Relaxed structures from a DFT study of W at the coincidence interface of Mo(110) with Ta-terminated WC-type TaN(0001)

They can include metastable forms and reference structures, such as a clean host or a free molecule. Learned potentials proposed many of the starting structures, and made any amorphous part.

A slab (Mo89N42Ta56W), relaxed in r2SCAN with the first 43 atoms held:
188
Lattice="0 7.7175 0 -13.6428 0 0 0 0 35.09" pbc="T T F"
N -2.921 0.584 13.675
N -5.828 1.098 13.682
N -8.746 1.564 13.696
N -11.68 2.104 13.707
N -0.978 2.755 13.675
N -3.889 3.339 13.678
N -6.8 3.826 13.684
N -9.723 4.302 13.704
N -12.662 4.89 13.697
N -1.952 5.534 13.675
N -4.857 6.083 13.681
N -7.773 6.551 13.688
N -10.701 7.053 13.709
N 0 7.683 13.682
Ta -1.297 1.133 15.141
Ta -12.984 3.204 15.148
Ta -2.275 3.939 15.149
Ta -0.32 6.031 15.143
Ta -11.999 0.39 15.154
Ta -4.219 1.757 15.163
Ta -7.124 2.152 15.162
Ta -10.029 2.562 15.171
Ta -5.192 4.478 15.163
Ta -8.088 4.849 15.164
Ta -11.01 5.319 15.166
Ta -3.247 6.723 15.158
Ta -6.16 7.177 15.162
Ta -9.056 7.554 15.168
Mo -5.319 0.777 17.499
Mo -13.533 0.854 17.535
Mo -8.064 0.914 17.482
Mo -10.793 0.975 17.549
Mo -6.231 3.389 17.485
Mo -0.805 3.413 17.541
Mo -8.98 3.528 17.492
Mo -4.416 5.9 17.528
Mo -7.147 6.01 17.481
Mo -9.89 6.125 17.516
Mo -2.626 0.784 17.587
Mo -3.522 3.332 17.566
Mo -11.696 3.512 17.573
Mo -12.614 6.034 17.56
Mo -1.721 5.962 17.573
Ta -12.003 0.514 6.506
Ta -1.284 1.071 6.501
Ta -4.21 1.624 6.5
Ta -7.134 2.171 6.504
Ta -10.056 2.718 6.508
Ta -12.978 3.272 6.504
Ta -2.259 3.829 6.5
Ta -5.185 4.379 6.501
Ta -8.108 4.925 6.506
Ta -11.029 5.474 6.507
Ta -0.309 6.03 6.502
Ta -3.235 6.586 6.5
Ta -6.159 7.134 6.503
Ta -9.082 7.68 6.507
N -2.911 0.523 7.968
N -5.835 1.071 7.97
N -8.758 1.614 7.976
N -11.68 2.165 7.975
N -0.961 2.725 7.969
N -3.886 3.28 7.968
N -6.809 3.824 7.972
N -9.732 4.369 7.976
N -12.655 4.924 7.973
N -1.936 5.484 7.968
N -4.86 6.035 7.969
N -7.784 6.577 7.974
N -10.706 7.125 7.976
N -13.629 7.683 7.971
Ta -12.007 0.506 9.383
Ta -1.288 1.07 9.376
Ta -4.213 1.625 9.376
Ta -7.136 2.166 9.381
Ta -10.059 2.708 9.385
Ta -12.982 3.266 9.381
Ta -2.263 3.829 9.376
Ta -5.187 4.379 9.378
Ta -8.11 4.918 9.383
Ta -11.033 5.465 9.385
Ta -0.314 6.027 9.378
Ta -3.238 6.587 9.376
Ta -6.162 7.132 9.379
Ta -9.085 7.671 9.384
N -2.913 0.534 10.818
N -5.835 1.074 10.823
N -8.758 1.602 10.831
N -11.682 2.153 10.831
N -0.964 2.729 10.82
N -3.887 3.29 10.819
N -6.809 3.822 10.825
N -9.733 4.354 10.833
N -12.657 4.916 10.827
N -1.939 5.491 10.819
N -4.861 6.042 10.821
N -7.783 6.57 10.828
N -10.707 7.111 10.833
N -13.632 7.681 10.823
Ta -12.009 0.488 12.272
Ta -1.292 1.083 12.262
Ta -4.215 1.648 12.265
Ta -7.134 2.166 12.27
Ta -10.059 2.683 12.277
Ta -12.984 3.258 12.269
Ta -2.267 3.85 12.262
Ta -5.187 4.398 12.267
Ta -8.109 4.907 12.272
Ta -11.034 5.44 12.276
Ta -0.317 6.03 12.265
Ta -3.241 6.611 12.263
Ta -6.16 7.142 12.268
Ta -9.084 7.651 12.275
Mo -4.434 2.13 19.747
Mo -9.876 2.178 19.734
Mo -7.155 2.157 19.708
Mo -8.062 4.74 19.711
Mo -5.342 4.709 19.73
Mo -10.789 4.752 19.747
Mo -8.969 7.32 19.721
Mo -6.248 7.291 19.715
Mo -1.693 2.134 19.784
Mo -12.619 2.17 19.781
Mo -13.526 4.73 19.797
Mo -2.606 4.7 19.769
Mo -11.706 7.322 19.761
Mo -3.521 7.272 19.759
Mo -0.787 7.29 19.798
Mo -13.518 0.871 21.992
Mo -10.787 0.879 21.975
Mo -8.066 0.875 21.954
Mo -5.343 0.863 21.962
Mo -2.616 0.866 21.99
Mo -11.694 3.448 21.983
Mo -6.252 3.44 21.955
Mo -3.525 3.434 21.981
Mo -0.791 3.443 21.993
Mo -8.972 3.452 21.959
Mo -12.604 6.017 21.989
Mo -9.879 6.026 21.967
Mo -7.159 6.017 21.954
Mo -4.434 6.006 21.97
Mo -1.705 6.015 21.993
Mo -12.608 2.16 24.214
Mo -9.879 2.16 24.203
Mo -7.154 2.162 24.197
Mo -4.429 2.163 24.205
Mo -1.697 2.16 24.215
Mo -13.518 4.733 24.215
Mo -10.788 4.734 24.209
Mo -8.061 4.735 24.198
Mo -5.338 4.736 24.2
Mo -2.607 4.734 24.213
Mo -11.698 7.305 24.213
Mo -8.969 7.307 24.2
Mo -6.247 7.308 24.198
Mo -3.519 7.307 24.21
Mo -0.786 7.306 24.215
Mo -10.785 0.876 26.448
Mo -8.061 0.878 26.443
Mo -5.337 0.874 26.443
Mo -8.97 3.449 26.442
W -6.245 3.449 26.438
Mo -3.518 3.449 26.447
Mo -9.877 6.022 26.446
Mo -7.152 6.023 26.44
Mo -4.429 6.02 26.447
Mo -13.518 0.876 26.454
Mo -2.609 0.876 26.45
Mo -11.696 3.449 26.45
Mo -0.786 3.448 26.453
Mo -12.606 6.021 26.453
Mo -1.698 6.022 26.452
Mo -12.607 2.162 28.575
Mo -9.878 2.16 28.574
Mo -7.153 2.161 28.578
Mo -4.425 2.17 28.571
Mo -1.696 2.169 28.577
Mo -13.518 4.736 28.575
Mo -10.784 4.732 28.576
Mo -8.059 4.734 28.569
Mo -5.333 4.744 28.578
Mo -2.603 4.742 28.576
Mo -11.696 7.305 28.574
Mo -8.968 7.304 28.573
Mo -6.242 7.312 28.572
Mo -3.514 7.317 28.576
Mo -0.785 7.312 28.576

A slab (Mo89N42Ta56W), relaxed in r2SCAN with the first 43 atoms held:
188
Lattice="0 7.7175 0 -13.6428 0 0 0 0 35.09" pbc="T T F"
N -2.921 0.584 13.675
N -5.828 1.098 13.682
N -8.746 1.564 13.696
N -11.68 2.104 13.707
N -0.978 2.755 13.675
N -3.889 3.339 13.678
N -6.8 3.826 13.684
N -9.723 4.302 13.704
N -12.662 4.89 13.697
N -1.952 5.534 13.675
N -4.857 6.083 13.681
N -7.773 6.551 13.688
N -10.701 7.053 13.709
N 0 7.683 13.682
Ta -1.297 1.133 15.141
Ta -12.984 3.204 15.148
Ta -2.275 3.939 15.149
Ta -0.32 6.031 15.143
Ta -11.999 0.39 15.154
Ta -4.219 1.757 15.163
Ta -7.124 2.152 15.162
Ta -10.029 2.562 15.171
Ta -5.192 4.478 15.163
Ta -8.088 4.849 15.164
Ta -11.01 5.319 15.166
Ta -3.247 6.723 15.158
Ta -6.16 7.177 15.162
Ta -9.056 7.554 15.168
Mo -5.319 0.777 17.499
Mo -13.533 0.854 17.535
Mo -8.064 0.914 17.482
Mo -10.793 0.975 17.549
Mo -6.231 3.389 17.485
Mo -0.805 3.413 17.541
Mo -8.98 3.528 17.492
Mo -4.416 5.9 17.528
Mo -7.147 6.01 17.481
Mo -9.89 6.125 17.516
Mo -2.626 0.784 17.587
Mo -3.522 3.332 17.566
Mo -11.696 3.512 17.573
Mo -12.614 6.034 17.56
Mo -1.721 5.962 17.573
Ta -12.003 0.514 6.506
Ta -1.284 1.071 6.501
Ta -4.21 1.624 6.501
Ta -7.134 2.171 6.505
Ta -10.056 2.718 6.508
Ta -12.977 3.272 6.505
Ta -2.259 3.829 6.5
Ta -5.185 4.379 6.502
Ta -8.108 4.925 6.506
Ta -11.029 5.474 6.508
Ta -0.309 6.031 6.503
Ta -3.235 6.586 6.5
Ta -6.159 7.134 6.503
Ta -9.082 7.68 6.507
N -2.911 0.524 7.968
N -5.835 1.071 7.971
N -8.758 1.614 7.976
N -11.68 2.165 7.976
N -0.961 2.725 7.97
N -3.886 3.28 7.968
N -6.809 3.824 7.972
N -9.732 4.369 7.977
N -12.655 4.924 7.974
N -1.936 5.484 7.969
N -4.86 6.035 7.969
N -7.783 6.577 7.974
N -10.706 7.125 7.977
N -13.629 7.683 7.972
Ta -12.007 0.506 9.383
Ta -1.288 1.07 9.377
Ta -4.213 1.626 9.377
Ta -7.136 2.166 9.381
Ta -10.059 2.708 9.386
Ta -12.982 3.266 9.381
Ta -2.263 3.83 9.376
Ta -5.187 4.379 9.378
Ta -8.11 4.918 9.383
Ta -11.033 5.465 9.385
Ta -0.314 6.027 9.379
Ta -3.238 6.587 9.376
Ta -6.162 7.132 9.38
Ta -9.084 7.671 9.385
N -2.913 0.534 10.819
N -5.835 1.074 10.823
N -8.758 1.602 10.832
N -11.682 2.153 10.831
N -0.964 2.729 10.821
N -3.887 3.29 10.819
N -6.809 3.822 10.826
N -9.733 4.354 10.833
N -12.657 4.916 10.828
N -1.939 5.492 10.819
N -4.861 6.042 10.821
N -7.783 6.57 10.829
N -10.707 7.111 10.833
N -13.632 7.681 10.823
Ta -12.009 0.488 12.272
Ta -1.292 1.083 12.262
Ta -4.215 1.648 12.265
Ta -7.134 2.166 12.27
Ta -10.059 2.683 12.277
Ta -12.984 3.258 12.269
Ta -2.267 3.85 12.262
Ta -5.187 4.398 12.267
Ta -8.109 4.907 12.272
Ta -11.034 5.441 12.276
Ta -0.317 6.03 12.265
Ta -3.241 6.611 12.264
Ta -6.16 7.142 12.268
Ta -9.084 7.651 12.275
Mo -4.437 2.126 19.746
Mo -9.879 2.174 19.735
Mo -7.158 2.152 19.708
Mo -10.792 4.747 19.747
Mo -8.065 4.736 19.711
Mo -5.345 4.705 19.73
Mo -8.971 7.315 19.721
Mo -6.251 7.286 19.715
Mo -1.696 2.13 19.784
Mo -12.621 2.165 19.781
Mo -13.529 4.726 19.797
Mo -2.608 4.696 19.769
Mo -11.708 7.318 19.762
Mo -3.524 7.267 19.758
Mo -0.79 7.286 19.797
Mo -13.523 0.863 21.991
Mo -10.792 0.871 21.975
Mo -8.071 0.867 21.955
Mo -5.349 0.854 21.962
Mo -2.621 0.858 21.989
Mo -11.699 3.44 21.983
Mo -8.977 3.443 21.96
Mo -6.258 3.431 21.956
Mo -3.531 3.425 21.981
Mo -0.796 3.435 21.993
Mo -12.609 6.009 21.989
Mo -9.885 6.017 21.967
Mo -7.165 6.008 21.953
Mo -4.44 5.996 21.97
Mo -1.71 6.006 21.993
Mo -12.616 2.148 24.215
Mo -9.886 2.149 24.204
Mo -1.705 2.149 24.214
Mo -7.161 2.151 24.199
Mo -4.438 2.151 24.203
Mo -13.526 4.72 24.215
Mo -10.796 4.721 24.21
Mo -8.068 4.723 24.198
Mo -5.347 4.723 24.2
Mo -2.616 4.72 24.212
Mo -11.706 7.294 24.213
Mo -8.977 7.295 24.2
Mo -6.254 7.296 24.198
Mo -3.527 7.294 24.205
Mo -0.794 7.293 24.214
Mo -10.795 0.861 26.448
Mo -8.07 0.861 26.441
Mo -5.349 0.863 26.442
Mo -2.619 0.862 26.442
Mo -8.978 3.434 26.443
Mo -6.255 3.433 26.441
Mo -3.529 3.434 26.448
Mo -9.886 6.006 26.445
Mo -7.163 6.007 26.44
Mo -4.439 6.006 26.439
Mo -13.527 0.86 26.453
Mo -11.706 3.433 26.451
Mo -0.796 3.434 26.453
Mo -12.616 6.007 26.452
Mo -1.706 6.004 26.451
Mo -12.621 2.143 28.576
Mo -9.886 2.145 28.571
Mo -4.438 2.149 28.58
Mo -1.713 2.139 28.578
Mo -7.16 2.154 28.57
Mo -13.531 4.712 28.575
Mo -10.797 4.714 28.572
Mo -8.068 4.72 28.572
Mo -5.338 4.737 28.574
Mo -2.613 4.728 28.582
Mo -11.707 7.287 28.572
Mo -8.979 7.29 28.57
Mo -6.247 7.3 28.577
W -3.526 7.298 28.558
Mo -0.804 7.289 28.581

A slab (Mo90N42Ta56W), relaxed in r2SCAN with the first 43 atoms held:
189
Lattice="0 7.7175 0 -13.6428 0 0 0 0 35.09" pbc="T T F"
N -2.921 0.584 13.675
N -5.828 1.098 13.682
N -8.746 1.564 13.696
N -11.68 2.104 13.707
N -0.978 2.755 13.675
N -3.889 3.339 13.678
N -6.8 3.826 13.684
N -9.723 4.302 13.704
N -12.662 4.89 13.697
N -1.952 5.534 13.675
N -4.857 6.083 13.681
N -7.773 6.551 13.688
N -10.701 7.053 13.709
N 0 7.683 13.682
Ta -1.297 1.133 15.141
Ta -12.984 3.204 15.148
Ta -2.275 3.939 15.149
Ta -0.32 6.031 15.143
Ta -11.999 0.39 15.154
Ta -4.219 1.757 15.163
Ta -7.124 2.152 15.162
Ta -10.029 2.562 15.171
Ta -5.192 4.478 15.163
Ta -8.088 4.849 15.164
Ta -11.01 5.319 15.166
Ta -3.247 6.723 15.158
Ta -6.16 7.177 15.162
Ta -9.056 7.554 15.168
Mo -5.319 0.777 17.499
Mo -13.533 0.854 17.535
Mo -8.064 0.914 17.482
Mo -10.793 0.975 17.549
Mo -6.231 3.389 17.485
Mo -0.805 3.413 17.541
Mo -8.98 3.528 17.492
Mo -4.416 5.9 17.528
Mo -7.147 6.01 17.481
Mo -9.89 6.125 17.516
Mo -2.626 0.784 17.587
Mo -3.522 3.332 17.566
Mo -11.696 3.512 17.573
Mo -12.614 6.034 17.56
Mo -1.721 5.962 17.573
W -1.632 7.085 4.617
Ta -11.974 0.521 6.477
Ta -1.282 1.092 6.505
Ta -4.224 1.643 6.475
Ta -7.127 2.175 6.504
Ta -10.051 2.713 6.512
Ta -12.975 3.269 6.505
Ta -2.262 3.813 6.465
Ta -5.197 4.375 6.505
Ta -8.112 4.926 6.506
Ta -11.029 5.467 6.506
Ta -0.289 6.008 6.515
Ta -3.274 6.574 6.512
Ta -6.166 7.132 6.502
Ta -9.082 7.685 6.507
N -2.911 0.525 7.953
N -5.841 1.073 7.964
N -8.758 1.613 7.976
N -11.674 2.16 7.969
N -0.952 2.766 7.985
N -3.891 3.279 7.956
N -6.813 3.821 7.974
N -9.728 4.368 7.976
N -12.612 4.894 7.998
N -1.939 5.485 7.952
N -4.913 6.02 7.995
N -7.788 6.578 7.973
N -10.701 7.125 7.969
N -13.627 7.683 7.955
Ta -12.008 0.503 9.377
Ta -1.288 1.076 9.376
Ta -4.21 1.624 9.37
Ta -7.137 2.165 9.383
Ta -10.056 2.704 9.388
Ta -12.976 3.265 9.385
Ta -2.264 3.838 9.368
Ta -5.193 4.376 9.382
Ta -8.113 4.917 9.385
Ta -11.027 5.463 9.388
Ta -0.308 6.027 9.38
Ta -3.244 6.588 9.377
Ta -6.168 7.132 9.382
Ta -9.086 7.671 9.386
N -2.914 0.535 10.816
N -5.834 1.075 10.824
N -8.758 1.601 10.834
N -11.682 2.15 10.831
N -0.965 2.732 10.821
N -3.887 3.289 10.818
N -6.809 3.821 10.828
N -9.732 4.353 10.835
N -12.655 4.916 10.829
N -1.939 5.493 10.815
N -4.864 6.042 10.823
N -7.784 6.57 10.83
N -10.708 7.111 10.834
N -13.632 7.682 10.82
Ta -12.009 0.488 12.271
Ta -1.293 1.084 12.259
Ta -4.214 1.649 12.263
Ta -7.134 2.165 12.271
Ta -10.059 2.682 12.278
Ta -12.984 3.258 12.27
Ta -2.267 3.85 12.26
Ta -5.187 4.397 12.267
Ta -8.109 4.906 12.273
Ta -11.034 5.44 12.277
Ta -0.317 6.031 12.263
Ta -3.241 6.611 12.262
Ta -6.16 7.142 12.269
Ta -9.084 7.651 12.276
Mo -4.435 2.129 19.746
Mo -9.877 2.176 19.734
Mo -7.156 2.155 19.708
Mo -10.79 4.75 19.747
Mo -8.063 4.739 19.711
Mo -5.343 4.708 19.73
Mo -8.97 7.318 19.721
Mo -6.249 7.289 19.715
Mo -1.695 2.132 19.784
Mo -12.62 2.168 19.781
Mo -13.527 4.729 19.797
Mo -2.607 4.699 19.769
Mo -11.707 7.32 19.761
Mo -3.522 7.27 19.759
Mo -0.788 7.288 19.798
Mo -13.52 0.868 21.991
Mo -10.789 0.876 21.974
Mo -8.067 0.872 21.954
Mo -5.346 0.859 21.962
Mo -2.618 0.862 21.989
Mo -11.696 3.445 21.983
Mo -8.974 3.448 21.959
Mo -6.254 3.436 21.956
Mo -3.527 3.43 21.98
Mo -0.793 3.44 21.992
Mo -12.606 6.014 21.988
Mo -9.882 6.023 21.966
Mo -7.161 6.013 21.953
Mo -4.436 6.002 21.97
Mo -1.708 6.011 21.993
Mo -12.611 2.156 24.213
Mo -9.881 2.156 24.203
Mo -7.157 2.157 24.198
Mo -4.433 2.158 24.204
Mo -1.7 2.156 24.215
Mo -13.521 4.728 24.214
Mo -10.791 4.729 24.208
Mo -8.064 4.73 24.198
Mo -5.342 4.73 24.2
Mo -2.612 4.728 24.213
Mo -11.701 7.301 24.212
Mo -8.972 7.302 24.199
Mo -6.25 7.303 24.199
Mo -3.523 7.302 24.209
Mo -0.789 7.301 24.214
Mo -10.789 0.87 26.447
Mo -8.065 0.871 26.44
Mo -5.341 0.869 26.442
Mo -2.614 0.87 26.449
Mo -11.699 3.442 26.449
Mo -8.973 3.443 26.442
Mo -6.249 3.442 26.44
Mo -3.524 3.443 26.447
Mo -9.881 6.015 26.444
Mo -7.157 6.015 26.439
Mo -4.433 6.015 26.445
Mo -13.522 0.87 26.452
Mo -0.791 3.442 26.452
Mo -12.611 6.015 26.451
Mo -1.703 6.015 26.451
Mo -12.612 2.155 28.574
Mo -9.881 2.153 28.572
Mo -7.156 2.157 28.57
Mo -4.43 2.162 28.573
Mo -1.7 2.161 28.574
Mo -13.523 4.729 28.574
Mo -10.79 4.725 28.573
Mo -8.064 4.727 28.57
Mo -5.339 4.734 28.571
Mo -2.61 4.734 28.574
Mo -11.701 7.298 28.573
Mo -8.972 7.299 28.571
Mo -6.247 7.305 28.57
Mo -3.52 7.307 28.574
Mo -0.79 7.304 28.575

A slab (Mo90N42Ta56W), relaxed in r2SCAN with the first 43 atoms held:
189
Lattice="0 7.7175 0 -13.6428 0 0 0 0 35.09" pbc="T T F"
N -2.921 0.584 13.675
N -5.828 1.098 13.682
N -8.746 1.564 13.696
N -11.68 2.104 13.707
N -0.978 2.755 13.675
N -3.889 3.339 13.678
N -6.8 3.826 13.684
N -9.723 4.302 13.704
N -12.662 4.89 13.697
N -1.952 5.534 13.675
N -4.857 6.083 13.681
N -7.773 6.551 13.688
N -10.701 7.053 13.709
N 0 7.683 13.682
Ta -1.297 1.133 15.141
Ta -12.984 3.204 15.148
Ta -2.275 3.939 15.149
Ta -0.32 6.031 15.143
Ta -11.999 0.39 15.154
Ta -4.219 1.757 15.163
Ta -7.124 2.152 15.162
Ta -10.029 2.562 15.171
Ta -5.192 4.478 15.163
Ta -8.088 4.849 15.164
Ta -11.01 5.319 15.166
Ta -3.247 6.723 15.158
Ta -6.16 7.177 15.162
Ta -9.056 7.554 15.168
Mo -5.319 0.777 17.499
Mo -13.533 0.854 17.535
Mo -8.064 0.914 17.482
Mo -10.793 0.975 17.549
Mo -6.231 3.389 17.485
Mo -0.805 3.413 17.541
Mo -8.98 3.528 17.492
Mo -4.416 5.9 17.528
Mo -7.147 6.01 17.481
Mo -9.89 6.125 17.516
Mo -2.626 0.784 17.587
Mo -3.522 3.332 17.566
Mo -11.696 3.512 17.573
Mo -12.614 6.034 17.56
Mo -1.721 5.962 17.573
W -7.49 0.473 4.62
Ta -12.01 0.513 6.505
Ta -1.284 1.076 6.501
Ta -4.18 1.629 6.471
Ta -7.131 2.192 6.509
Ta -10.07 2.737 6.482
Ta -12.971 3.277 6.504
Ta -2.255 3.823 6.504
Ta -5.183 4.376 6.502
Ta -8.11 4.909 6.471
Ta -11.042 5.47 6.51
Ta -0.313 6.031 6.503
Ta -3.235 6.577 6.499
Ta -6.14 7.111 6.515
Ta -9.122 7.67 6.519
N -2.905 0.523 7.961
N -5.833 1.07 7.955
N -8.758 1.616 7.961
N -11.686 2.167 7.969
N -0.961 2.724 7.97
N -3.879 3.275 7.962
N -6.799 3.866 7.988
N -9.737 4.368 7.965
N -12.659 4.921 7.976
N -1.932 5.483 7.968
N -4.817 6.005 7.993
N -7.786 6.579 7.957
N -10.758 7.11 8.002
N -13.633 7.683 7.97
Ta -12.013 0.506 9.386
Ta -1.289 1.069 9.378
Ta -4.214 1.622 9.37
Ta -7.135 2.173 9.382
Ta -10.056 2.707 9.379
Ta -12.982 3.265 9.383
Ta -2.26 3.825 9.378
Ta -5.182 4.378 9.382
Ta -8.11 4.926 9.376
Ta -11.038 5.462 9.389
Ta -0.316 6.025 9.38
Ta -3.232 6.585 9.379
Ta -6.155 7.132 9.381
Ta -9.09 7.672 9.386
N -2.914 0.534 10.82
N -5.834 1.075 10.82
N -8.758 1.604 10.828
N -11.681 2.154 10.832
N -0.964 2.728 10.823
N -3.886 3.287 10.82
N -6.81 3.826 10.826
N -9.732 4.354 10.832
N -12.658 4.915 10.83
N -1.938 5.49 10.821
N -4.858 6.042 10.822
N -7.784 6.571 10.825
N -10.71 7.11 10.834
N -13.633 7.681 10.825
Ta -12.009 0.488 12.273
Ta -1.293 1.083 12.262
Ta -4.215 1.648 12.263
Ta -7.134 2.166 12.268
Ta -10.059 2.684 12.275
Ta -12.984 3.258 12.27
Ta -2.267 3.849 12.263
Ta -5.188 4.397 12.267
Ta -8.109 4.907 12.27
Ta -11.034 5.44 12.277
Ta -0.317 6.03 12.266
Ta -3.241 6.611 12.264
Ta -6.161 7.142 12.266
Ta -9.083 7.651 12.273
Mo -4.435 2.128 19.746
Mo -9.878 2.175 19.734
Mo -7.157 2.154 19.708
Mo -10.791 4.749 19.747
Mo -8.064 4.738 19.711
Mo -5.344 4.707 19.73
Mo -8.97 7.317 19.721
Mo -6.25 7.288 19.715
Mo -1.695 2.131 19.784
Mo -12.62 2.167 19.781
Mo -13.528 4.728 19.797
Mo -2.607 4.698 19.769
Mo -11.707 7.32 19.761
Mo -3.523 7.269 19.759
Mo -0.789 7.288 19.798
Mo -13.521 0.866 21.991
Mo -10.79 0.875 21.974
Mo -8.068 0.871 21.955
Mo -5.347 0.858 21.962
Mo -2.619 0.861 21.989
Mo -11.697 3.443 21.983
Mo -8.975 3.447 21.959
Mo -6.255 3.435 21.956
Mo -3.528 3.429 21.98
Mo -0.794 3.438 21.993
Mo -12.607 6.012 21.989
Mo -9.883 6.021 21.966
Mo -7.162 6.012 21.953
Mo -4.437 6 21.97
Mo -1.709 6.01 21.993
Mo -12.612 2.154 24.213
Mo -9.882 2.154 24.203
Mo -7.158 2.155 24.198
Mo -4.434 2.156 24.204
Mo -1.702 2.154 24.215
Mo -13.523 4.726 24.214
Mo -10.792 4.727 24.208
Mo -8.065 4.728 24.198
Mo -5.343 4.728 24.2
Mo -2.613 4.726 24.213
Mo -11.702 7.299 24.212
Mo -8.973 7.3 24.199
Mo -6.251 7.301 24.199
Mo -3.524 7.3 24.209
Mo -0.79 7.299 24.215
Mo -10.791 0.867 26.447
Mo -8.066 0.868 26.44
Mo -5.342 0.867 26.443
Mo -2.615 0.868 26.449
Mo -11.701 3.44 26.449
Mo -8.974 3.441 26.442
Mo -6.251 3.44 26.441
Mo -3.525 3.44 26.447
Mo -9.882 6.013 26.444
Mo -7.158 6.013 26.439
Mo -4.434 6.012 26.445
Mo -13.523 0.867 26.452
Mo -0.792 3.44 26.452
Mo -12.612 6.013 26.451
Mo -1.704 6.013 26.451
Mo -12.614 2.152 28.574
Mo -9.882 2.15 28.572
Mo -7.157 2.154 28.57
Mo -4.431 2.16 28.573
Mo -1.702 2.158 28.575
Mo -13.524 4.726 28.574
Mo -10.792 4.723 28.573
Mo -8.066 4.725 28.57
Mo -5.34 4.731 28.571
Mo -2.612 4.732 28.574
Mo -11.703 7.296 28.573
Mo -8.974 7.296 28.571
Mo -6.249 7.302 28.57
Mo -3.521 7.305 28.574
Mo -0.792 7.301 28.575
